Relaxed crystal structures

LaOsIrB2 (C2/c), relaxed in r2SCAN:
{"group": "C2/c", "cell": {"a": 6.342, "b": 10.457, "c": 5.615, "beta": 124.35}, "sites": [["La", "4e", 0, 0.1266, 0.25], ["Os", "4e", 0, 0.4894, 0.25], ["Ir", "4e", 0, 0.7575, 0.25], ["B", "8f", 0.3151, 0.1196, 0.8952]]}

YOsIrB2 (C2/c), relaxed in r2SCAN:
{"group": "C2/c", "cell": {"a": 6.384, "b": 10.12, "c": 5.532, "beta": 125.27}, "sites": [["Y", "4e", 0, 0.1265, 0.25], ["Os", "4e", 0, 0.4875, 0.25], ["Ir", "4e", 0, 0.7581, 0.25], ["B", "8f", 0.3061, 0.1192, 0.8798]]}

LuOsIrB2 (C2/c), relaxed in r2SCAN:
{"group": "C2/c", "cell": {"a": 6.465, "b": 9.943, "c": 5.502, "beta": 126.12}, "sites": [["Lu", "4e", 0, 0.1272, 0.25], ["Os", "4e", 0, 0.4852, 0.25], ["Ir", "4e", 0, 0.7591, 0.25], ["B", "8f", 0.3015, 0.1186, 0.8723]]}

LuOsIrB2 (Fdd2), relaxed in r2SCAN:
{"group": "Fdd2", "cell": {"a": 6.52, "b": 8.89, "c": 9.853}, "sites": [["Lu", "8a", 0, 0, 0], ["Os", "8a", 0, 0, 0.3563], ["Ir", "8a", 0, 0, 0.6321], ["B", "16b", 0.9985, 0.3103, 0.9924]]}

YbOsIrB2 (C2/c), relaxed in r2SCAN:
{"group": "C2/c", "cell": {"a": 6.343, "b": 10.15, "c": 5.541, "beta": 125.4}, "sites": [["Yb", "4e", 0, 0.1275, 0.25], ["Os", "4e", 0, 0.4902, 0.25], ["Ir", "4e", 0, 0.7592, 0.25], ["B", "8f", 0.3097, 0.1207, 0.8781]]}

YbOsPtB2 (C2/c), relaxed in r2SCAN:
{"group": "C2/c", "cell": {"a": 5.836, "b": 10.861, "c": 5.479, "beta": 121.63}, "sites": [["Yb", "4e", 0, 0.1283, 0.25], ["Os", "4e", 0, 0.4944, 0.25], ["Pt", "4e", 0, 0.7513, 0.25], ["B", "8f", 0.2956, 0.109, 0.8913]]}

Nb2OsB2 (P4/mbm), relaxed in r2SCAN:
{"group": "P4/mbm", "cell": {"a": 5.846, "c": 3.501}, "sites": [["Nb", "4h", 0.1758, 0.6758, 0.5], ["Os", "2a", 0, 0, 0], ["B", "4g", 0.3851, 0.8851, 0]]}
